Relaxed surfaces of CsSnAlO4 (P21)

Miller indices refer to the conventional cell with roughly a = 9.8 Å, b = 5.8 Å, c = 9.6 Å, beta = 90.3°. A slab's termination, or an adsorbate's site, needn't be the most stable one. Unless it was free, the lattice is the bulk crystal's, which may come from another functional.

A (001) slab (8 Al, 8 Cs, 32 O and 8 Sn atoms), relaxed in r2SCAN:
56
Lattice="5.797 0 0 0 9.5922 0 0 0 35.1279" pbc="T T F"
Cs 1.523 1.828 8.459
O 3.229 4.49 8.55
O 4.554 2.194 9.8
Al 4.38 3.947 9.839
Sn 2.003 5.364 9.84
O 0.237 4.54 9.898
O 1.907 7.271 10.004
O 5.548 8.967 10.84
O 2.418 0.365 10.897
O 3.278 4.532 11.143
Al 1.424 8.523 11.125
Sn 4.296 0.81 11.153
Cs 4.461 6.6 12.792
O 1.652 7.896 12.761
O 4.542 1.529 12.946
Cs 1.525 2.942 13
Al 4.403 0.934 14.595
Sn 1.498 8.626 14.553
O 2.724 0.5 14.936
O 0.13 5.117 14.939
O 5.451 9.145 14.905
O 2.925 4.64 14.996
O 4.904 2.202 15.704
Al 1.624 5.502 15.793
O 1.928 7.23 15.833
Sn 4.565 4.103 15.904
O 1.309 4.85 17.389
Cs 4.541 7.734 17.538
Cs 1.643 1.739 17.589
O 4.208 4.623 17.739
Sn 1.666 5.369 19.224
O 4.827 2.243 19.295
Al 4.522 3.971 19.335
O 2.006 7.271 19.424
O 0.027 4.833 20.132
O 2.553 0.328 20.223
O 3.028 4.356 20.189
O 5.622 8.973 20.192
Al 1.505 8.539 20.533
Sn 4.396 0.847 20.575
Cs 4.423 6.531 22.128
O 1.644 7.944 22.182
Cs 1.563 2.873 22.336
O 4.55 1.576 22.367
Al 4.322 0.95 24.003
O 0.38 4.941 23.985
Sn 1.397 8.663 23.975
O 5.316 9.107 24.231
O 2.65 0.506 24.287
O 4.805 2.202 25.124
O 3.135 4.933 25.23
Sn 4.901 4.109 25.288
Al 1.481 5.526 25.289
O 1.655 7.279 25.328
O 0.331 4.983 26.578
Cs 4.422 7.644 26.669

A (001) slab (8 Al, 8 Cs, 32 O and 8 Sn atoms), relaxed in r2SCAN with the first 28 atoms held:
56
Lattice="5.797 0 0 0 9.5922 0 0 0 33.7244" pbc="T T F"
O 1.631 7.991 12.94
Cs 4.36 6.547 12.996
O 4.53 1.521 13.207
Cs 1.461 2.966 13.151
Al 4.369 0.918 14.85
Sn 1.464 8.63 14.765
O 0.072 5.095 15.146
O 5.415 9.123 15.136
O 2.691 0.489 15.188
O 2.872 4.589 15.208
O 4.865 2.18 15.967
Al 1.574 5.474 15.988
O 1.909 7.194 15.992
Sn 4.517 4.084 16.13
O 1.247 4.851 17.595
Cs 4.503 7.719 17.745
Cs 1.604 1.754 17.807
O 4.146 4.621 17.958
Sn 1.619 5.389 19.422
O 4.808 2.279 19.561
Al 4.472 3.999 19.564
O 1.967 7.293 19.586
O 5.771 4.884 20.345
O 2.516 0.35 20.417
O 2.97 4.378 20.407
O 5.589 8.983 20.364
Al 1.47 8.555 20.702
Sn 4.362 0.843 20.787
Cs 1.636 1.995 8.645
Cs 4.574 7.405 8.698
O 0.174 4.646 8.854
O 3.247 4.748 8.883
O 4.704 2.34 10.031
Al 4.573 4.14 10.06
Sn 1.669 5.245 10.094
O 1.8 7.22 10.146
O 2.604 0.268 10.917
O 5.648 9.119 10.915
O 3.129 4.442 11.243
O 0.046 4.805 11.237
Al 1.483 8.54 11.275
Sn 4.381 0.947 11.356
Cs 4.396 6.539 22.442
O 1.64 7.947 22.352
O 4.528 1.579 22.567
Cs 1.465 2.902 22.589
Sn 1.4 8.747 24.127
Al 4.318 0.884 24.176
O 5.294 9.029 24.304
O 2.604 0.628 24.416
O 0.045 5.065 24.935
O 2.859 4.499 24.954
O 4.992 2.129 25.213
Al 1.622 5.641 25.157
O 1.956 7.276 25.289
Sn 4.526 3.886 25.838
